Relaxed structures from a DFT study of an O vacancy near the interface of amorphous HfO2 on amorphous In2O3

They can include metastable forms and reference structures, such as a clean host or a free molecule. Learned potentials proposed many of the starting structures, and made any amorphous part.

A periodic cell (Hf40In52O157, charge +1, net moment 1 μB), relaxed in HSE06:
249
Lattice="11 0 0 0 11 0 0 0 26.2338" pbc="T T T"
Hf 5.34 5.696 0.125
O 9.509 7.037 0.122
O 0.005 9.438 0.111
O 3.554 6.525 0.336
O 7.558 0.313 0.497
O 1.115 0.874 0.463
In 9.682 0.016 0.572
O 10.76 4.516 0.563
In 1.598 5.655 0.837
O 2.523 3.695 0.945
O 5.979 7.857 1.035
O 2.887 9.899 1.083
In 0.589 2.762 1.244
In 5.636 0.547 1.414
O 3.728 1.447 1.588
In 3.844 8.169 1.567
O 8.704 9.127 1.596
O 9.725 1.77 1.814
In 7.969 3.067 2.039
O 5.368 4.977 1.997
In 10.804 8.406 1.999
O 1.727 7.493 2.165
O 6.106 2.287 2.42
In 2.106 0.248 2.474
In 4.176 3.254 2.627
O 8.147 4.99 2.798
O 1.007 5.037 2.911
O 0.202 10.25 3.091
O 5.672 10.383 3.129
O 1.218 2.033 3.169
In 7.459 9.341 3.208
In 10.037 5.375 3.547
In 6.317 6.004 3.51
O 4.296 7.486 3.531
O 10.178 7.463 3.764
In 10.166 1.431 3.875
In 2.285 6.502 3.943
O 8.151 2.187 4.053
O 3.441 4.527 4.169
O 7.253 7.639 4.246
O 2.664 10.604 4.475
In 6.339 1.044 4.555
O 4.414 2.057 4.574
O 10.354 3.476 4.57
In 1.486 3.642 4.586
O 7.949 10.56 4.82
In 4.167 9.06 4.964
In 0.775 9.677 5.089
O 6.372 5.052 5.408
O 2.208 8.108 5.374
In 8.302 3.611 5.628
O 9.226 5.52 5.641
O 1.297 5.578 5.641
In 8.929 7.558 5.566
O 10.647 0.537 5.665
In 4.753 3.747 5.809
In 3.212 0.918 6.096
O 5.071 10.684 6.116
O 6.686 2.413 6.257
O 1.793 2.531 6.311
O 10.31 8.929 6.438
In 8.96 10.577 6.64
O 4.6 7.92 6.718
In 10.76 5.026 7.04
In 2.628 6.746 7.082
O 7.563 7.842 7.113
In 6.002 6.329 7.218
O 4.172 5.207 7.254
O 4.182 2.363 7.439
O 9.661 3.172 7.4
In 0.346 1.597 7.511
O 1.877 10.918 7.569
In 5.985 1.397 7.901
In 5.72 9.35 7.905
O 7.386 10.772 8.041
O 1.574 5.03 8.183
O 10.116 0.124 8.371
O 10.074 6.47 8.354
In 2.983 3.632 8.582
O 7.287 5.13 8.617
O 1.652 7.711 8.607
In 0.362 9.304 8.593
O 4.705 10.966 8.99
In 8.267 7.203 9.068
O 6.003 7.66 9.119
O 1.524 2.169 9.347
In 8.722 3.498 9.358
In 2.669 0.348 9.58
O 6.621 2.364 9.631
In 0.69 6.066 9.749
O 9.564 8.878 9.694
O 10.466 4.348 10
In 8.627 10.806 9.997
O 4.073 4.196 10.197
In 6.063 4.456 10.207
O 1.383 9.983 10.435
O 9.333 1.8 10.629
O 6.694 9.991 10.808
In 5.603 0.783 10.877
In 0.381 2.885 11.099
O 7.952 7.297 11.18
In 5.707 7.985 11.179
O 3.629 1.099 11.325
O 7.85 4.238 11.329
O 3.605 7.422 11.265
O 0.483 7.164 11.47
O 1.681 4.742 11.552
O 5.758 5.884 11.739
In 9.709 8.264 11.813
In 2.029 8.597 11.845
In 3.674 5.407 11.966
O 9.055 10.271 12.073
In 8.299 2.558 12.441
O 6.764 1.149 12.505
O 0.999 1.594 12.74
In 7.7 5.861 12.725
O 10.258 3.663 12.881
In 3.094 2.166 13.033
In 0.246 5.496 12.966
O 4.439 3.681 13.125
O 5.84 8.68 13.192
In 7.224 10.232 13.235
O 0.217 9.053 13.313
In 10.532 10.998 13.305
O 9.529 6.776 13.398
O 3.116 9.056 13.558
O 9.301 1.546 14.02
O 7.206 3.428 14.181
O 4 6.07 14.173
O 1.597 3.946 14.263
O 3.674 0.972 14.616
Hf 0.148 2.647 14.606
O 6.762 5.969 14.566
Hf 4.528 8.079 14.715
O 8.736 9.243 14.7
Hf 5.423 4.294 14.796
O 0.804 6.434 14.751
In 2.261 10.395 14.851
O 0.537 0.53 15.135
Hf 10.466 8.017 15.117
O 6.922 0.327 15.162
Hf 2.452 5.491 15.525
Hf 7.964 2.182 15.621
O 9.702 3.613 15.663
O 6.177 8.373 15.844
O 1.217 8.809 15.76
O 3.618 3.84 15.939
O 3.88 9.729 16.098
Hf 4.954 0.593 16.204
O 5.926 2.572 16.279
O 9.256 6.51 16.284
O 3.359 7.171 16.341
Hf 7.175 6.802 16.424
Hf 8.103 10.043 16.487
O 9.164 0.798 16.601
O 0.908 2.423 16.62
O 5.737 5.327 16.692
O 10.06 9.34 16.917
Hf 9.42 4.718 17.292
Hf 0.116 0.728 17.39
O 1.779 5.039 17.387
Hf 2.3 8.495 17.412
O 8.061 3.22 17.476
O 6.278 10.67 17.479
O 3.677 1.137 17.631
Hf 2.599 3.09 17.63
O 7.826 8.332 17.787
O 1.559 10.382 17.889
Hf 6.261 3.962 17.994
O 0.689 7.46 18.177
O 7.661 5.598 18.26
O 4.426 3.404 18.554
O 10.632 4.425 18.799
Hf 9.93 8.584 18.813
O 8.508 10.329 18.836
O 10.112 1.502 19.048
O 1.517 1.626 18.962
Hf 6.596 9.627 19.123
O 3.167 8.971 19.291
Hf 2.937 0.107 19.369
Hf 1.257 5.782 19.368
O 5.834 7.81 19.487
O 2.144 3.838 19.631
O 3.202 6.191 19.638
O 9.088 7.149 19.943
O 4.995 10.717 19.861
Hf 0.257 2.888 20.114
O 6.156 4.442 20.091
Hf 7.16 6.378 20.218
O 10.541 9.82 20.262
Hf 8.98 0.537 20.427
Hf 4.107 3.622 20.509
O 7.233 1.746 20.557
Hf 4.041 7.587 20.615
O 0.603 7.344 20.706
O 3.659 1.648 20.812
O 7.208 10.206 21.067
O 0.305 4.869 21.189
O 1.949 10.681 21.232
O 9.592 2.457 21.334
O 8.398 5.143 21.359
Hf 5.667 0.731 21.472
O 5.531 6.59 21.654
Hf 7.472 3.423 21.803
Hf 9.942 6.481 21.829
Hf 0.916 9.008 21.77
O 1.072 2.428 22.014
O 3.231 4.654 21.959
O 7.753 7.692 22.017
O 5.405 2.788 22.118
O 2.862 7.937 22.216
O 9.366 0.075 22.378
O 10.083 8.468 22.628
O 4.288 10.78 22.642
Hf 2.484 1.037 22.761
Hf 8.133 9.527 22.926
Hf 1.312 4.42 23.02
O 6.521 4.653 23.25
Hf 10.238 1.776 23.294
O 0.548 6.367 23.287
O 8.183 2.575 23.446
Hf 6.717 6.634 23.44
O 6.751 0.188 23.459
Hf 4.465 4.35 23.59
O 0.842 0.54 23.813
O 3.003 2.795 23.793
O 9.042 6.277 23.809
O 1.234 8.945 23.919
O 10.726 3.65 24.041
O 4.792 6.344 24.245
Hf 2.72 7.256 24.251
O 6.464 8.674 24.275
O 2.603 5.205 24.361
Hf 5.009 10.314 24.406
O 3.189 0.452 24.745
Hf 10.543 7.791 24.678
O 8.869 9.116 24.821
O 9.39 1.063 25.036
O 3.622 8.938 25.03
Hf 7.455 1.639 25.088
In 9.266 4.828 25.382
O 4.915 3.882 25.54
O 7.13 6.237 25.544
Hf 1.781 10.217 25.523
O 5.445 0.992 25.567
O 1.219 7.16 25.669
In 3.448 2.289 25.852
O 7.914 3.348 26.146
Hf 7.753 8.1 26.217

A periodic cell (Hf80In104O315, charge +2), relaxed in HSE06:
499
Lattice="11 11 0 -11 11 0 0 0 26.2338" pbc="T T T"
O -0.033 9.502 0.09
O 6.04 9.569 0.052
Hf 7.66 8.178 0.214
Hf 5.461 5.619 0.278
O -1.463 7.163 0.344
Hf -3.294 8.089 0.268
O -5.23 9.385 0.345
Hf -5.294 5.4 0.396
O -0.028 15.582 0.391
O -1.469 18.249 0.352
O -0.121 4.521 0.531
O 3.732 6.503 0.535
In 1.833 16.662 0.495
O -10.019 11.828 0.558
O 1.084 11.89 0.573
O 3.992 17.309 0.583
In 9.908 11.104 0.737
In -1.173 11.206 0.66
O -3.266 11.754 0.723
In 1.725 5.653 0.771
O 2.612 3.633 0.981
O 2.672 14.712 0.965
O -8.264 9.741 1.073
O 3.036 9.925 1.101
In 0.657 2.797 1.308
In -6.9 8.231 1.345
In 5.315 11.085 1.375
In -5.292 11.322 1.402
In 0.704 13.934 1.405
O -4.449 6.97 1.622
O 6.336 7.246 1.56
O 8.538 9.573 1.573
O -7.245 12.294 1.608
In 3.922 8.169 1.741
O -2.349 9.293 1.715
O 3.782 12.458 1.659
In -0.173 19.231 1.827
O -1.327 1.862 1.89
In -0.235 8.363 1.946
O -1.132 12.967 1.909
In -3.093 13.934 2.035
O -5.5 15.689 2.043
O 1.687 18.248 1.969
In 7.782 13.992 2.11
O 1.738 7.511 2.17
O 5.767 15.287 2.159
In -8.91 11.185 2.443
O 6.681 12.201 2.422
In 2.073 11.23 2.461
O -4.899 13.054 2.56
In -6.788 14.104 2.667
In 3.992 14.239 2.696
O -2.668 4.892 2.809
O 1.064 4.991 2.884
O -2.818 15.819 2.946
O 0.972 15.822 2.902
O 0.232 21.087 2.931
O 5.272 9.765 3.061
O 0.208 10.236 3.076
O 1.202 1.991 3.207
In 7.342 9.408 3.238
O -5.349 10.28 3.293
O 1.36 13.046 3.272
O -6.772 7.608 3.361
In -3.509 9.317 3.387
In -4.613 17.047 3.411
In -4.385 5.948 3.463
In -0.858 5.375 3.601
O 4.266 7.281 3.63
In -0.927 16.344 3.552
O -0.799 18.438 3.7
O -0.796 7.479 3.794
In 2.307 17.51 3.789
In -0.874 1.608 3.949
In 2.297 6.473 3.928
In -0.771 12.501 3.942
O -2.804 13.117 4.093
O 3.463 4.455 4.166
O 8.136 13.398 4.185
O 3.449 15.611 4.19
O 7.3 7.689 4.282
O -3.706 7.625 4.429
O -8.386 10.623 4.486
O 2.66 10.634 4.497
O 4.517 13.152 4.506
In 1.57 3.612 4.6
In -4.676 12.041 4.565
In 6.401 12.133 4.595
O -6.626 13.029 4.64
O -0.534 3.541 4.724
O -0.625 14.475 4.733
In 1.491 14.695 4.672
In -6.81 9.112 4.836
O 7.87 10.621 4.83
In 4.197 9.069 4.897
In 0.729 20.61 4.939
O -3.088 10.562 4.959
In 0.783 9.665 5.059
O 2.21 19.099 5.252
O -4.581 5.096 5.414
O 2.223 8.13 5.356
O -4.619 16.096 5.376
In -2.746 14.662 5.539
In -2.046 18.559 5.529
O -0.387 0.519 5.607
O 1.343 5.591 5.635
O -1.783 16.539 5.646
O 1.265 16.643 5.592
O -1.734 5.553 5.677
In -1.996 7.574 5.657
O -0.314 11.527 5.686
In -2.745 3.733 5.766
In -6.228 14.778 5.8
In 4.788 14.81 5.81
O 5.088 10.787 6.076
In -7.808 11.909 6.125
In 3.212 11.924 6.106
O -5.957 10.722 6.167
O -4.338 13.466 6.241
O 6.661 13.492 6.325
O 1.78 2.53 6.358
O 1.82 13.547 6.352
O -0.688 19.944 6.366
O -0.645 8.966 6.476
O -6.398 7.98 6.621
In 8.949 10.562 6.617
O 4.633 8.005 6.687
In -2.018 10.608 6.694
In -0.186 4.999 7.025
In -0.267 16.022 7.019
In 2.605 17.785 6.975
In 2.651 6.789 7.057
O 7.598 7.893 7.105
O 4.192 5.271 7.225
In -5.01 6.425 7.188
In 6.027 6.383 7.151
O -3.401 7.889 7.169
O 4.173 16.272 7.215
O -1.352 3.192 7.438
O -6.824 13.406 7.445
O 4.176 13.409 7.408
O -1.349 14.172 7.427
In 0.329 1.591 7.506
In 0.337 12.63 7.525
O -9.139 10.94 7.613
O 1.883 10.953 7.6
In -5.322 9.408 7.881
In 5.728 9.389 7.905
In -5.023 12.439 7.889
In 5.956 12.42 7.911
O 7.379 10.807 8.007
O -3.624 10.818 8.066
O 1.559 16.047 8.13
O 1.593 5.053 8.178
O -0.911 6.471 8.318
O 10.096 11.132 8.336
O -0.921 17.49 8.329
O -0.878 11.157 8.399
O 1.656 18.731 8.533
In 2.978 3.646 8.587
O -3.719 5.164 8.591
O 1.666 7.735 8.586
In 0.383 9.337 8.598
In 2.965 14.661 8.553
O -3.71 16.173 8.592
In 0.387 20.336 8.575
O -6.311 11.021 9.004
O 4.685 10.999 8.974
In -2.727 18.223 9.046
In -2.713 7.213 9.065
O -5.066 7.712 9.084
O 5.995 7.686 9.089
O 1.5 2.198 9.35
O 1.516 13.207 9.347
In -2.28 3.54 9.379
In -2.283 14.528 9.352
In -8.343 11.392 9.61
In 2.658 11.391 9.599
O -4.388 13.41 9.617
O 6.595 13.393 9.635
In 0.698 6.096 9.731
O -1.428 8.904 9.683
In 0.699 17.093 9.706
O -1.426 19.909 9.661
O -0.536 4.39 10.014
In -2.393 10.831 10.006
In 8.618 10.83 9.981
O -0.539 15.386 9.998
O 4.072 4.245 10.181
O 4.058 15.245 10.156
In -4.941 15.511 10.177
In 6.047 15.492 10.179
O -9.616 9.994 10.419
O 1.384 10.008 10.436
O -1.684 1.829 10.609
O -1.682 12.83 10.626
O 6.68 10.032 10.733
O -4.331 10.029 10.808
In -5.414 11.835 10.878
In 5.589 11.815 10.883
In 0.371 2.91 11.103
O -3.06 7.328 11.148
In 5.701 8.023 11.147
In 0.367 13.92 11.098
O 3.595 7.46 11.246
In -5.32 8.027 11.152
O -3.054 18.332 11.151
O -3.169 4.267 11.314
O -7.419 7.451 11.255
O -7.385 12.172 11.332
O 3.621 12.152 11.326
O -3.161 15.277 11.312
O 0.477 7.191 11.449
O 0.47 18.182 11.43
O 1.682 4.77 11.542
O 1.678 15.767 11.538
O -5.253 5.923 11.704
O 5.753 5.93 11.714
In -1.298 8.291 11.802
In -1.296 19.294 11.784
In 2.018 8.621 11.851
In 2.005 19.619 11.851
In 3.673 5.448 11.96
O 9.039 10.299 12.046
In 3.667 16.438 11.952
O -1.963 10.292 12.066
In -2.712 13.602 12.435
In 8.284 13.591 12.439
O -4.238 12.183 12.494
O 6.768 12.162 12.495
O 0.974 1.614 12.732
In -3.322 5.902 12.708
O 0.98 12.619 12.72
In -3.319 16.903 12.713
O -0.756 3.695 12.873
In 0.234 5.525 12.945
O -0.754 14.699 12.875
In 0.23 16.53 12.938
In -7.943 13.244 13.048
In 3.063 13.228 13.047
O -6.559 14.726 13.111
O 4.443 14.716 13.1
O -5.167 8.697 13.173
O 5.832 8.724 13.153
In -3.796 10.261 13.231
In 7.225 10.259 13.248
O 0.206 9.077 13.292
In -0.486 11.022 13.301
In 10.484 11 13.341
O 0.208 20.071 13.272
O -1.487 6.805 13.373
O -1.489 17.814 13.375
O -7.886 9.107 13.534
O 3.113 9.097 13.546
O -1.712 12.578 14.006
O 9.285 12.579 14.014
O 1.608 3.954 14.235
O 3.978 6.112 14.153
O 7.194 14.448 14.172
O -3.802 14.467 14.172
O 1.603 14.948 14.237
O 3.992 17.099 14.155
Hf 0.137 2.676 14.597
O -4.241 5.995 14.553
O -7.341 12.028 14.606
O 3.657 12.015 14.609
Hf 0.132 13.671 14.604
O -4.267 17.007 14.551
O 0.787 6.452 14.732
Hf -6.492 8.113 14.703
Hf 4.524 8.119 14.701
O -2.268 9.273 14.694
O 8.756 9.325 14.657
O 0.789 17.455 14.727
In 2.254 10.432 14.847
In -8.747 10.452 14.817
Hf -5.588 15.328 14.792
Hf 5.415 15.327 14.787
O 0.523 0.573 15.128
Hf -0.546 8.046 15.113
O -4.094 11.355 15.15
O 0.523 11.557 15.114
Hf -0.556 19.038 15.106
O 6.911 11.362 15.158
Hf 2.442 5.526 15.52
Hf 2.439 16.512 15.51
Hf -3.054 13.211 15.611
Hf 7.956 13.211 15.623
O -1.308 3.64 15.657
O 1.208 8.833 15.737
O -1.313 14.636 15.659
O 1.189 19.869 15.711
O -4.849 8.399 15.831
O 6.198 8.42 15.797
O 3.604 3.883 15.939
O 3.615 14.872 15.925
O -7.144 9.771 16.07
O 3.884 9.763 16.071
Hf -6.068 11.629 16.199
Hf 4.942 11.626 16.198
O -1.744 6.541 16.268
O 3.354 7.209 16.322
O -5.095 13.604 16.262
O 5.92 13.608 16.274
O -1.779 17.523 16.257
O 3.321 18.21 16.307
Hf -3.832 6.841 16.417
Hf -3.846 17.829 16.427
Hf -2.901 10.084 16.482
Hf 8.087 10.066 16.482
O 0.905 2.473 16.609
O -1.849 11.839 16.587
O 9.159 11.818 16.594
O 0.904 13.441 16.603
O -5.271 5.362 16.678
O -5.283 16.355 16.686
O -0.932 9.404 16.912
O -0.984 20.298 16.885
Hf -1.585 4.75 17.291
Hf -1.608 15.738 17.29
Hf 0.105 0.8 17.4
O 1.759 5.083 17.383
Hf 2.278 8.52 17.404
Hf 0.099 11.754 17.391
O 1.755 16.054 17.36
Hf 2.259 19.545 17.369
O -2.943 3.246 17.474
O -4.739 10.717 17.476
O 6.259 10.702 17.473
O -2.964 14.236 17.469
Hf 2.583 3.15 17.647
O -7.336 12.165 17.635
O 3.677 12.172 17.631
Hf 2.587 14.118 17.628
O -3.153 8.378 17.746
O 7.8 8.36 17.767
O -9.505 10.424 17.9
O 1.55 10.416 17.872
Hf -4.762 14.984 17.991
Hf 6.252 14.993 17.978
O 0.669 18.484 18.125
O -3.342 5.625 18.234
O 0.67 7.498 18.174
O -3.362 16.611 18.246
O -6.595 14.432 18.572
O 4.415 14.452 18.553
O -0.379 4.447 18.803
Hf -1.086 8.621 18.808
O -2.509 10.369 18.836
O 8.496 10.358 18.815
O -0.38 15.437 18.781
Hf -1.097 19.592 18.804
O 1.511 12.662 18.948
O 1.51 1.687 18.957
O -0.9 12.519 19.049
O -0.904 1.545 19.059
Hf -4.418 9.677 19.12
Hf 6.579 9.655 19.116
O 3.178 9.03 19.227
O -7.816 9.052 19.181
Hf 1.221 16.81 19.34
Hf 1.219 5.823 19.391
O -5.142 7.839 19.368
Hf 2.929 11.14 19.372
Hf -8.071 11.159 19.375
O 5.84 7.833 19.453
O 3.148 6.279 19.615
O 2.142 14.879 19.623
O 3.156 17.266 19.561
O 2.138 3.892 19.651
O -1.927 7.19 19.92
O -6.019 10.716 19.927
O 4.981 10.72 19.897
O -1.952 18.16 19.9
Hf 0.254 2.92 20.142
Hf 0.251 13.903 20.12
O -4.853 15.432 20.088
O 6.168 15.445 20.084
Hf -3.828 6.403 20.203
Hf -3.861 17.362 20.228
O -0.487 9.854 20.272
O -0.519 20.867 20.264
Hf 8.97 11.555 20.438
Hf -6.959 7.669 20.478
Hf -2.025 11.553 20.453
Hf -6.893 14.64 20.542
Hf 4.093 14.654 20.51
Hf 4.022 7.665 20.571
O -3.764 12.752 20.645
O 7.236 12.775 20.596
O 0.494 18.38 20.629
O 0.528 7.38 20.707
O -7.34 12.678 20.823
O 3.664 12.69 20.792
O 7.215 10.22 21.047
O -3.793 10.197 21.083
O 0.289 4.872 21.215
O -9.08 10.733 21.224
O 1.939 10.713 21.231
O 0.297 15.866 21.18
O -2.555 5.118 21.285
O -2.561 16.088 21.298
O -1.378 2.424 21.373
O -1.371 13.419 21.36
O -5.497 6.65 21.486
Hf 5.645 11.752 21.518
O 5.462 6.593 21.553
Hf -5.352 11.737 21.558
Hf 0.846 20.058 21.703
Hf 0.864 9.055 21.777
Hf 7.424 14.494 21.77
Hf -1.083 17.484 21.822
Hf -1.079 6.505 21.866
Hf -3.54 14.45 21.862
O 1.063 2.424 22.046
O 3.198 4.664 21.998
O -3.175 7.554 22.035
O 1.112 13.424 21.991
O 3.207 15.706 21.968
O -3.183 18.526 22.01
O 2.787 19.056 22.006
O 2.788 8.023 22.129
O 5.381 13.833 22.132
O -5.605 13.817 22.157
O -1.634 11.061 22.404
O 9.324 11.091 22.426
O -0.982 19.468 22.627
O -0.97 8.475 22.684
O 4.274 10.912 22.706
O -6.726 10.897 22.76
Hf -8.515 12.033 22.828
Hf 2.54 12.064 22.781
Hf -2.93 9.513 22.916
Hf 8.06 9.489 22.857
Hf 1.327 4.412 23.044
Hf 1.339 15.405 22.997
O -4.539 4.761 23.188
O 0.671 6.413 23.238
O -4.525 15.746 23.221
O 0.687 17.424 23.168
Hf -0.759 1.749 23.293
Hf -0.725 12.722 23.289
Hf -4.537 6.789 23.371
Hf 6.489 6.766 23.395
O 6.15 8.818 23.549
O -4.197 11.271 23.54
O 6.751 11.343 23.483
O -2.738 13.716 23.527
O 8.224 13.754 23.468
Hf -6.558 15.365 23.638
Hf 4.437 15.408 23.608
O -4.82 8.806 23.682
O -7.976 13.775 23.823
O 3.006 13.83 23.805
O 1.153 20.002 23.789
O 1.134 8.964 23.913
O 0.914 11.534 23.854
O -10.197 11.575 23.874
O -1.722 17.208 23.928
O 4.536 17.444 23.91
O -1.74 6.213 23.954
O -0.191 14.581 24.008
Hf 2.605 18.29 23.951
O -0.234 3.575 24.089
O 4.6 6.397 24.112
Hf 2.607 7.259 24.115
O 2.533 5.173 24.479
Hf 5.07 10.262 24.531
O 2.514 16.212 24.496
Hf -5.968 10.268 24.562
Hf -0.526 7.815 24.747
Hf -0.539 18.826 24.685
O 8.574 8.924 24.751
O -2.407 8.952 24.849
O -7.499 8.883 24.92
O 3.483 8.955 24.92
O -7.853 11.426 24.876
O 3.25 11.492 24.878
O -1.58 12.049 25.028
Hf 7.372 12.812 24.956
Hf -3.522 12.677 25.117
O 9.131 12.022 25.238
In -1.588 15.62 25.267
In -1.602 4.69 25.356
O -4.102 6.499 25.407
O -4.069 17.542 25.416
Hf -9.23 10.088 25.494
Hf 1.797 10.207 25.483
O -6.034 14.895 25.546
O 5.019 14.859 25.488
O -5.502 12.081 25.604
O 1.28 18.322 25.575
O 1.215 7.193 25.684
O 5.594 12.115 25.709
In -7.424 13.247 25.885
In 3.584 13.295 25.872
O -3.205 3.511 26.201
O -3.08 14.473 26.171
O -0.096 20.452 26.194
